Relaxed structures from a DFT study of one Ir atom on free-standing pristine monolayer h-BN

They can include metastable forms and reference structures, such as a clean host or a free molecule. Learned potentials proposed many of the starting structures, and made any amorphous part.

A slab (B36IrN36, net moment 3 μB), relaxed in r2SCAN+rVV10:
73
Lattice="14.9964 0 0 -7.4982 12.9873 0 0 0 14" pbc="T T F"
N 6.248 0.722 5.949
B 7.497 1.443 5.943
N -0.001 2.89 5.915
N 2.499 2.89 5.92
N 4.998 2.886 5.93
N 7.497 2.886 5.933
N 9.996 2.886 5.934
N 12.494 2.89 5.925
B -1.252 3.61 5.911
B 1.249 3.61 5.908
B 3.749 3.609 5.917
B 6.247 3.607 5.926
B 8.746 3.607 5.928
B 11.245 3.609 5.922
N 6.247 5.049 5.919
N 8.747 5.049 5.922
N -1.251 5.052 5.899
N 1.248 5.052 5.896
N 3.747 5.051 5.906
N 11.246 5.051 5.911
B -2.501 5.772 5.906
B -0.001 5.773 5.898
B 2.498 5.772 5.901
B 4.997 5.77 5.914
B 7.497 5.77 5.927
B 9.997 5.77 5.918
N -2.5 7.215 5.912
N -0.001 7.216 5.903
N 2.497 7.215 5.907
N 4.995 7.212 5.921
N 7.497 7.212 5.942
N 9.999 7.212 5.927
B -3.749 7.935 5.929
B -1.251 7.937 5.913
B 1.248 7.937 5.911
B 3.747 7.935 5.923
B 6.244 7.93 5.946
N -1.251 9.379 5.928
N 1.248 9.379 5.926
N 3.746 9.378 5.944
B -2.499 10.101 5.947
B -0.001 10.101 5.932
B 2.496 10.101 5.944
N -0.001 11.544 5.942
B -1.25 12.266 5.949
B 1.247 12.266 5.95
N 1.251 0.734 5.983
N 3.749 0.723 5.973
N 8.746 0.722 5.951
N 11.244 0.723 5.979
N 13.743 0.734 5.99
B 2.501 1.449 5.958
B 4.998 1.444 5.95
B 9.996 1.444 5.954
B 12.493 1.449 5.965
B -0.001 1.45 5.961
B 8.749 7.93 5.951
N -3.749 9.378 5.95
N 6.24 9.37 5.981
N 8.753 9.37 5.988
B -4.996 10.098 5.991
B 4.993 10.098 5.986
N -4.99 11.542 6.025
N -2.498 11.544 5.959
N 2.495 11.544 5.958
N 4.988 11.541 6.024
B -3.744 12.267 5.988
B 3.742 12.266 5.989
B 7.496 10.067 6.082
N 7.497 11.54 6.07
B -6.224 12.285 6.108
B 6.221 12.284 6.113
Ir 7.491 11.558 8.104

A slab (B36IrN36, net moment 1 μB), relaxed in r2SCAN+rVV10:
73
Lattice="14.9964 0 0 -7.4982 12.9873 0 0 0 14" pbc="T T F"
N 1.255 0.726 6.007
N 13.739 0.726 6.006
N 7.497 11.536 6.007
N 3.751 0.722 6.08
N 6.248 0.722 6.092
N 8.745 0.722 6.09
N 11.243 0.722 6.075
B 5.001 1.444 6.091
B 7.497 1.444 6.093
B 9.993 1.444 6.087
B -0.001 1.462 6.072
B 2.513 1.452 6.067
B 12.481 1.452 6.063
N -0.001 2.9 6.057
N 2.5 2.889 6.079
N 4.998 2.887 6.093
N 7.497 2.886 6.095
N 9.995 2.887 6.088
N 12.494 2.889 6.074
B -1.252 3.614 6.071
B 1.249 3.614 6.074
B 3.75 3.61 6.091
B 6.248 3.608 6.096
B 8.746 3.608 6.093
B 11.243 3.61 6.085
N -1.252 5.054 6.078
N 1.249 5.054 6.081
N 3.749 5.052 6.092
N 6.247 5.051 6.095
N 8.746 5.051 6.093
N 11.245 5.052 6.087
B -2.502 5.774 6.085
B -0.001 5.774 6.082
B 2.499 5.774 6.088
B 4.998 5.772 6.094
B 7.497 5.771 6.094
B 9.996 5.772 6.091
N -2.501 7.215 6.086
N -0.001 7.216 6.085
N 2.498 7.215 6.089
N 4.997 7.214 6.091
N 7.497 7.214 6.091
N 9.997 7.214 6.089
B -3.75 7.935 6.086
B -1.251 7.937 6.086
B 1.248 7.937 6.087
B 3.747 7.935 6.088
B 6.246 7.933 6.089
B 8.748 7.933 6.088
N -3.748 9.377 6.081
N -1.25 9.379 6.086
N 1.248 9.379 6.086
N 3.745 9.377 6.081
N 6.246 9.377 6.078
N 8.748 9.377 6.078
B -4.995 10.098 6.074
B -2.499 10.1 6.084
B -0.001 10.101 6.088
B 2.496 10.1 6.083
B 4.992 10.098 6.074
B 7.497 10.085 6.066
N -4.988 11.537 6.059
N -2.497 11.543 6.082
N -0.001 11.544 6.089
N 2.495 11.543 6.08
N 4.985 11.537 6.057
B -6.234 12.257 6.073
B -3.745 12.263 6.076
B -1.249 12.266 6.089
B 1.247 12.266 6.088
B 3.742 12.263 6.072
B 6.231 12.257 6.072
Ir -0.001 0.001 7.994

A slab (B36IrN36, net moment 1 μB), relaxed in r2SCAN+rVV10:
73
Lattice="14.9964 0 0 -7.4982 12.9873 0 0 0 14" pbc="T T F"
N 1.231 0.704 6.006
N -0.025 2.88 6.006
N 2.488 2.88 6.006
N 3.743 0.705 6.061
N 6.234 0.711 6.094
N 8.729 0.711 6.106
N 11.225 0.711 6.094
N 13.716 0.705 6.062
B -0.034 1.424 6.072
B 2.497 1.424 6.072
B 4.986 1.431 6.081
B 7.482 1.433 6.105
B 9.977 1.433 6.105
B 12.473 1.431 6.083
N 4.984 2.876 6.086
N 7.481 2.876 6.11
N 9.978 2.876 6.111
N 12.475 2.876 6.087
B -1.283 3.606 6.072
B 1.231 3.616 6.072
B 3.745 3.606 6.071
B 6.234 3.599 6.105
B 8.73 3.598 6.116
B 11.226 3.599 6.106
N -1.27 5.044 6.087
N 3.732 5.044 6.086
N 6.231 5.041 6.112
N 8.729 5.041 6.121
N 11.228 5.041 6.112
N 1.231 5.055 6.061
B -2.52 5.765 6.106
B -0.019 5.769 6.082
B 2.482 5.769 6.081
B 4.983 5.765 6.105
B 7.481 5.763 6.12
B 9.978 5.763 6.12
N -2.519 7.206 6.11
N -0.019 7.209 6.094
N 2.482 7.209 6.093
N 4.981 7.206 6.11
N 7.48 7.205 6.12
N 9.979 7.205 6.12
B -3.768 7.927 6.115
B -1.269 7.928 6.104
B 1.231 7.929 6.097
B 3.732 7.928 6.104
B 6.231 7.927 6.115
B 8.729 7.926 6.12
N -3.767 9.369 6.11
N -1.268 9.37 6.105
N 1.231 9.371 6.102
N 3.73 9.37 6.105
N 6.23 9.369 6.11
N 8.729 9.369 6.112
B -5.016 10.088 6.105
B -2.517 10.09 6.104
B -0.018 10.092 6.104
B 2.481 10.092 6.104
B 4.979 10.09 6.104
B 7.479 10.088 6.105
N -5.016 11.531 6.086
N -2.515 11.532 6.093
N -0.018 11.534 6.102
N 2.48 11.534 6.103
N 4.978 11.532 6.094
N 7.478 11.531 6.087
B -6.267 12.239 6.071
B -3.763 12.252 6.081
B -1.266 12.255 6.097
B 1.231 12.256 6.104
B 3.729 12.255 6.098
B 6.225 12.252 6.082
Ir 1.232 2.154 7.994

A slab (B36IrN36, net moment 1 μB), relaxed in r2SCAN+rVV10:
73
Lattice="14.9964 0 0 -7.4982 12.9873 0 0 0 14" pbc="T T F"
N 3.777 0.726 5.945
N 6.272 0.726 5.928
N 8.768 0.726 5.942
B 5.024 1.448 5.94
B 7.52 1.448 5.933
N 5.023 2.891 5.949
N 7.521 2.891 5.933
N 10.019 2.892 5.949
B 6.272 3.613 5.938
B 8.77 3.613 5.932
B 11.267 3.618 5.942
N -1.226 5.059 5.933
N 6.272 5.055 5.935
N 8.771 5.056 5.917
N 11.27 5.059 5.912
B -2.476 5.779 5.912
B 0.025 5.779 5.937
B 2.524 5.778 5.95
B 5.023 5.776 5.943
B 7.522 5.776 5.923
B 10.02 5.778 5.907
N -2.475 7.221 5.899
N 0.024 7.221 5.92
N 2.523 7.22 5.938
N 5.023 7.219 5.941
N 7.522 7.219 5.919
N 10.022 7.22 5.897
B -3.725 7.941 5.894
B -1.225 7.942 5.906
B 1.274 7.941 5.929
B 3.773 7.939 5.943
B 6.273 7.939 5.937
B 8.773 7.939 5.907
N -3.724 9.384 5.894
N -1.225 9.385 5.904
N 1.273 9.384 5.928
N 8.774 9.381 5.909
B -4.973 10.104 5.905
B -2.475 10.106 5.901
B 0.024 10.106 5.918
B 2.523 10.105 5.946
B 7.526 10.099 5.942
N -4.972 11.547 5.921
N -2.474 11.548 5.911
N 0.024 11.549 5.923
B -3.723 12.27 5.925
B -1.225 12.27 5.92
B 1.272 12.27 5.941
N 1.285 0.722 6.011
N 11.26 0.725 6.003
B 2.529 1.447 5.985
B 10.014 1.449 5.965
N 0.026 2.902 6.025
N 2.525 2.891 5.995
N 12.516 2.902 5.973
B -1.226 3.619 5.977
B 1.276 3.617 5.995
B 3.773 3.612 5.966
N 1.275 5.058 5.957
N 3.773 5.055 5.955
N 3.771 9.381 5.951
N 6.273 9.382 5.954
B 5.021 10.099 5.973
N 2.522 11.548 5.957
N 5.017 11.541 6.012
N 7.53 11.539 5.968
B -6.219 12.267 5.966
B 3.769 12.269 5.995
N 13.767 0.724 6.072
B 0.051 1.462 6.131
B 12.493 1.467 6.09
B 6.276 12.236 6.085
Ir 13.797 0.756 8.106

A slab (B36IrN36, net moment 3 μB), relaxed in r2SCAN+rVV10:
73
Lattice="14.9964 0 0 -7.4982 12.9873 0 0 0 14" pbc="T T F"
N 13.462 0.555 5.688
N 7.247 11.43 5.828
B 5.943 12.093 5.834
N 4.79 11.421 6.322
B 12.483 1.349 6.41
B 7.422 10.135 6.454
Ir 0.255 0.303 6.588
N 11.196 0.681 6.638
N 6.195 9.352 6.636
B 4.906 10.031 6.628
B 3.64 12.214 6.624
B 9.996 1.42 6.914
N 12.586 2.796 6.894
N 10.029 2.87 6.946
B 11.309 3.558 6.946
N 7.502 7.238 6.942
B 6.232 7.94 6.907
B 8.739 7.996 6.94
N 8.715 9.476 6.884
N 11.272 5.022 7.044
N 8.768 5.056 7.037
B 10.017 5.775 7.026
N 9.991 7.238 7.037
N 3.694 9.336 6.974
N 2.433 11.513 6.972
N 8.749 0.713 7.13
B 8.783 3.607 7.072
B 7.519 5.792 7.071
N 4.996 7.216 7.125
B 2.455 10.073 7.072
N 7.531 2.894 7.247
N 6.275 5.068 7.249
B -2.492 5.753 7.182
N -2.51 7.205 7.227
B -3.759 7.945 7.168
B 3.73 7.918 7.161
B 1.224 12.254 7.16
B 7.527 1.449 7.303
N -1.25 5.014 7.349
B 5.023 5.791 7.307
B -1.268 7.924 7.342
N -3.778 9.393 7.307
N 1.218 9.359 7.279
B -5.038 10.123 7.296
B -1.248 3.557 7.367
B 6.291 3.628 7.375
N -0.018 7.197 7.41
N 2.49 7.208 7.361
B 1.232 7.921 7.359
N -1.274 9.37 7.395
B -2.519 10.098 7.447
B -0.022 10.09 7.352
N -0.013 11.536 7.354
N 6.288 0.731 7.518
N 3.782 5.082 7.539
B -0.01 5.757 7.486
B 2.516 5.786 7.527
B -1.234 12.269 7.504
N 5.05 2.914 7.628
N -2.483 11.542 7.609
B 5.072 1.467 7.701
B 3.81 3.661 7.727
N 1.262 5.072 7.658
N -4.959 11.507 7.813
B -3.695 12.263 7.825
B -6.023 12.41 7.81
N 3.84 0.74 7.935
B 1.281 3.671 7.919
B 0.192 1.586 8.018
N -0.016 2.968 7.978
N 2.566 2.964 7.994
B 2.663 1.539 8.084
N 1.425 0.82 8.312

A slab (B36IrN36, net moment 3 μB), relaxed in r2SCAN+rVV10:
73
Lattice="14.9964 0 0 -7.4982 12.9873 0 0 0 14" pbc="T T F"
N 3.77 0.699 5.911
N 6.265 0.699 5.896
N 8.761 0.699 5.907
B 2.523 1.421 5.943
B 5.017 1.421 5.907
B 7.513 1.422 5.905
B 10.007 1.421 5.938
N 5.017 2.865 5.918
N 7.514 2.865 5.917
N 10.012 2.865 5.95
B 3.768 3.587 5.935
B 6.265 3.586 5.921
B 8.763 3.587 5.933
N 1.268 5.032 5.948
N 3.767 5.029 5.936
N 6.265 5.029 5.934
N 8.764 5.029 5.936
N 11.262 5.032 5.948
B -2.483 5.752 5.946
B 0.018 5.752 5.945
B 2.518 5.752 5.937
B 5.016 5.751 5.938
B 7.514 5.751 5.939
B 10.013 5.752 5.938
N -2.483 7.193 5.927
N 0.017 7.193 5.926
N 2.516 7.193 5.93
N 5.016 7.193 5.949
N 10.015 7.193 5.933
B -3.732 7.914 5.925
B -1.233 7.915 5.918
B 1.266 7.914 5.922
B 3.766 7.913 5.941
B 8.765 7.914 5.944
N -3.731 9.357 5.916
N -1.233 9.357 5.904
N 1.265 9.357 5.912
N 3.764 9.355 5.946
B -4.981 10.078 5.932
B -2.482 10.079 5.904
B 0.016 10.079 5.901
B 2.515 10.077 5.926
N -4.979 11.521 5.928
N -2.482 11.521 5.896
N 0.016 11.521 5.894
N 2.513 11.521 5.922
B -3.73 12.243 5.91
B -1.233 12.244 5.893
B 1.264 12.243 5.905
N 1.279 0.698 5.971
N 11.252 0.698 5.965
N 0.021 2.874 6.01
N 2.519 2.865 5.953
N 12.509 2.873 6.008
B -1.233 3.59 5.997
B 1.271 3.591 5.971
B 11.259 3.591 5.969
N -1.233 5.03 5.959
N 7.515 7.193 5.95
B 6.265 7.914 5.963
N 6.265 9.356 5.992
N 8.767 9.355 5.951
B 5.012 10.074 5.986
B 7.518 10.075 5.99
N 5.006 11.515 6.014
N 7.524 11.515 6.02
B -6.226 12.241 5.973
B 3.76 12.24 5.967
N 13.763 0.705 6.073
B 0.048 1.436 6.09
B 12.482 1.436 6.083
B 6.265 12.214 6.132
Ir 13.766 0.649 8.107

A slab (B36IrN36, net moment 3 μB), relaxed in r2SCAN+rVV10:
73
Lattice="14.9964 0 0 -7.4982 12.9873 0 0 0 14" pbc="T T F"
Ir 13.775 0.671 5.895
N 13.776 0.725 7.928
B 0.059 1.457 7.914
B 12.494 1.456 7.909
B 6.275 12.234 7.87
N 1.29 0.719 8.026
N 11.263 0.718 8.03
N 0.033 2.895 7.996
N 10.024 2.886 8.041
N 12.521 2.894 7.983
B -1.221 3.611 8.002
B 1.283 3.612 8.035
B 11.271 3.611 8.021
N -1.221 5.051 8.04
N 11.274 5.052 8.044
B -2.472 5.772 8.05
N 7.527 7.214 8.045
B 6.277 7.935 8.035
B 8.777 7.934 8.049
N 6.277 9.377 8.008
N 8.778 9.376 8.041
B 5.024 10.095 8.019
B 7.529 10.095 8.005
N 5.018 11.535 7.993
N 7.535 11.536 7.974
B -6.215 12.262 8.02
B 3.771 12.261 8.036
N 3.782 0.72 8.086
N 6.277 0.72 8.101
N 8.772 0.72 8.089
B 2.535 1.442 8.057
B 5.029 1.442 8.092
B 7.525 1.442 8.091
B 10.019 1.442 8.055
N 2.53 2.886 8.052
N 5.028 2.885 8.082
N 7.526 2.885 8.078
B 3.779 3.607 8.068
B 6.277 3.607 8.076
B 8.775 3.607 8.059
N 6.277 5.05 8.064
N 8.776 5.05 8.056
N 1.28 5.053 8.058
N 3.778 5.05 8.068
B 0.029 5.772 8.057
B 2.529 5.772 8.068
B 5.028 5.771 8.063
B 7.526 5.771 8.056
B 10.025 5.772 8.054
N -2.471 7.214 8.069
N 0.028 7.214 8.076
N 2.528 7.214 8.074
N 5.027 7.214 8.053
N 10.026 7.214 8.059
B -3.721 7.935 8.068
B -1.222 7.935 8.08
B 1.278 7.935 8.081
B 3.777 7.934 8.063
N -3.72 9.378 8.077
N -1.222 9.378 8.095
N 1.277 9.377 8.091
N 3.775 9.376 8.059
B -4.969 10.098 8.06
B -2.471 10.099 8.092
B 0.028 10.099 8.099
B 2.526 10.098 8.078
N -4.968 11.541 8.064
N -2.47 11.542 8.099
N 0.027 11.542 8.105
N 2.524 11.541 8.081
B -3.719 12.264 8.085
B -1.222 12.264 8.104
B 1.276 12.264 8.094

A slab (B36IrN36, net moment 3 μB), relaxed in r2SCAN+rVV10:
73
Lattice="14.9964 0 0 -7.4982 12.9873 0 0 0 14" pbc="T T F"
Ir 13.794 0.695 5.897
N 13.757 0.699 7.93
B 0.043 1.432 7.882
B 12.481 1.436 7.93
B 6.266 12.209 7.889
N 1.276 0.693 8.008
N 11.25 0.696 8.02
B 2.52 1.418 8.035
N 0.018 2.872 7.979
N 2.516 2.862 8.023
N 12.507 2.872 8.025
B -1.235 3.588 8.019
B 1.268 3.588 8.013
B 3.765 3.583 8.048
N 1.266 5.029 8.045
N 3.762 9.352 8.044
N 6.264 9.353 8.026
B 5.011 10.071 8.014
B 7.517 10.071 8.039
N 5.007 11.512 7.979
N 7.522 11.511 8.012
B -6.227 12.238 8.036
B 3.759 12.239 8.015
N 3.768 0.696 8.075
N 6.263 0.697 8.092
N 8.759 0.697 8.079
B 5.015 1.419 8.08
B 7.511 1.419 8.086
B 10.005 1.42 8.056
N 5.014 2.862 8.068
N 7.512 2.862 8.082
N 10.01 2.863 8.064
B 6.263 3.583 8.074
B 8.761 3.584 8.078
B 11.257 3.589 8.059
N -1.235 5.029 8.059
N 3.764 5.026 8.052
N 6.263 5.026 8.069
N 8.762 5.027 8.083
N 11.26 5.03 8.083
B -2.485 5.749 8.08
B 0.016 5.749 8.06
B 2.515 5.749 8.053
B 5.014 5.747 8.059
B 7.512 5.748 8.075
B 10.011 5.749 8.089
N -2.484 7.191 8.095
N 0.015 7.191 8.078
N 2.514 7.191 8.061
N 5.014 7.19 8.053
N 7.513 7.19 8.071
N 10.013 7.191 8.095
B -3.734 7.912 8.1
B -1.235 7.912 8.092
B 1.265 7.912 8.072
B 3.764 7.91 8.053
B 6.263 7.911 8.05
B 8.763 7.911 8.082
N -3.733 9.354 8.104
N -1.234 9.355 8.1
N 1.264 9.355 8.076
N 8.765 9.352 8.078
B -4.982 10.075 8.09
B -2.484 10.076 8.103
B 0.015 10.076 8.09
B 2.513 10.075 8.057
N -4.98 11.518 8.084
N -2.483 11.519 8.102
N 0.014 11.519 8.092
N 2.512 11.519 8.055
B -3.732 12.241 8.089
B -1.235 12.241 8.097
B 1.263 12.241 8.076
